Relaxed structures: Co8NiB2Si4

One point defect at a time was put into Co8NiB2Si4: B vacancy; Si vacancy; Ni-on-Co antisite. The perfect cell has 30 atoms. Its lattice was held, and the atoms relaxed.

Co8NiB2Si4 (I-42m), relaxed in r2SCAN:
{"group": "I-42m", "cell": {"a": 8.511, "c": 4.083}, "sites": [["B", "4c", 0, 0.5, 0], ["Co", "16j", 0.0769, 0.2962, 0.7476], ["Ni", "2b", 0, 0, 0.5], ["Si", "8i", 0.1592, 0.1592, 0.2172]]}

A neutral B vacancy in Co8NiB2Si4 (I-42m), 30-atom cell, relaxed in r2SCAN:
{"group": "C2", "cell": {"a": 9.44, "b": 8.511, "c": 8.166, "beta": 115.63}, "sites": [["B", "2b", 0, 0.5002, 0.5], ["B", "4c", 0.0002, 0.5, 0.7466], ["Co", "4c", 0.075, 0.2995, 0.1608], ["Co", "4c", 0.0754, 0.7012, 0.914], ["Co", "4c", 0.0774, 0.2951, 0.6627], ["Co", "4c", 0.0774, 0.7042, 0.4149], ["Co", "4c", 0.2032, 0.5763, 0.2287], ["Co", "4c", 0.2038, 0.4227, 0.476], ["Co", "4c", 0.2049, 0.423, 0.9745], ["Co", "4c", 0.2053, 0.5781, 0.7292], ["Ni", "2a", 0, 0.0016, 0], ["Ni", "2b", 0, 0.9982, 0.5], ["Si", "4c", 0.1581, 0.1587, 0.4362], ["Si", "4c", 0.1589, 0.8399, 0.2192], ["Si", "4c", 0.1601, 0.8415, 0.7245], ["Si", "4c", 0.161, 0.1599, 0.9392]]}

A neutral B vacancy in Co8NiB2Si4 (I-42m), 30-atom cell, relaxed in PBEsol:
{"group": "C2", "cell": {"a": 9.417, "b": 8.477, "c": 8.204, "beta": 115.82}, "sites": [["B", "2b", 0, 0.5003, 0.5], ["B", "4c", 0.0001, 0.5, 0.7472], ["Co", "4c", 0.0754, 0.3005, 0.1605], ["Co", "4c", 0.0755, 0.6997, 0.9148], ["Co", "4c", 0.0777, 0.2957, 0.6623], ["Co", "4c", 0.0779, 0.7039, 0.4156], ["Co", "4c", 0.2032, 0.5767, 0.2289], ["Co", "4c", 0.2036, 0.4223, 0.4756], ["Co", "4c", 0.2043, 0.4225, 0.9737], ["Co", "4c", 0.2049, 0.5786, 0.7294], ["Ni", "2a", 0, 0.0016, 0], ["Ni", "2b", 0, 0.9981, 0.5], ["Si", "4c", 0.1561, 0.157, 0.4321], ["Si", "4c", 0.1572, 0.8416, 0.221], ["Si", "4c", 0.1579, 0.8432, 0.7269], ["Si", "4c", 0.1591, 0.1581, 0.9355]]}

A neutral Ni-on-Co antisite in Co8NiB2Si4 (I-42m), 30-atom cell, relaxed in r2SCAN:
30
Lattice="4.2555 -4.2555 2.0416 4.2555 4.2555 -2.0416 0 0 8.1665" pbc="T T T"
Si 2.9 2.898 -0.888
B 4.252 -0.001 0.011
Si 5.615 2.886 0.892
Co 4.903 -1.741 1.036
Co 2.512 -0.656 1.015
Co 5.99 0.65 1.013
Co 3.599 1.741 1.033
B 4.262 -0.002 2.023
Co 3.602 -1.726 3.057
Co 5.989 -0.652 3.073
Ni 2.503 0.672 3.067
Co 4.908 1.73 3.054
Si 5.605 -2.894 3.162
Ni 0.007 -0.001 4.077
B 4.26 -0.002 4.099
Si 2.901 -2.896 4.969
Co 4.917 -1.739 5.106
Co 2.516 -0.65 5.091
Co 5.99 0.66 5.094
Co 3.601 1.736 5.116
Si 7.169 -1.331 5.251
B 4.256 -0.002 6.117
Ni 4.252 4.244 6.117
Si 1.362 -1.357 7.011
Si 7.152 1.355 7.014
Co 3.612 -1.735 7.131
Co 4.911 1.727 7.138
Co 5.989 -0.659 7.157
Co 2.526 0.652 7.158
Si 5.603 -2.905 7.302

A neutral Ni-on-Co antisite in Co8NiB2Si4 (I-42m), 30-atom cell, relaxed in PBEsol:
30
Lattice="4.2384 -4.2384 2.0511 4.2384 4.2384 -2.0511 0 0 8.2044" pbc="T T T"
Si 2.902 2.9 -0.871
B 4.236 -0.001 0.011
Si 5.578 2.888 0.874
Co 4.887 -1.733 1.044
Co 2.503 -0.655 1.016
Co 5.966 0.65 1.014
Co 3.582 1.733 1.042
B 4.247 -0.002 2.03
Co 3.584 -1.716 3.068
Co 5.963 -0.651 3.09
Ni 2.496 0.669 3.085
Co 4.892 1.721 3.065
Si 5.57 -2.894 3.199
Ni 0.007 -0.002 4.097
B 4.244 -0.003 4.12
Si 2.904 -2.898 4.972
Co 4.899 -1.73 5.133
Co 2.506 -0.65 5.112
Co 5.965 0.659 5.114
Co 3.583 1.727 5.142
Si 7.153 -1.314 5.296
B 4.239 -0.001 6.146
Ni 4.236 4.229 6.145
Si 1.342 -1.339 7.023
Si 7.135 1.337 7.025
Co 3.593 -1.725 7.161
Co 5.963 -0.659 7.193
Co 2.516 0.652 7.195
Co 4.892 1.718 7.167
Si 5.566 -2.907 7.357
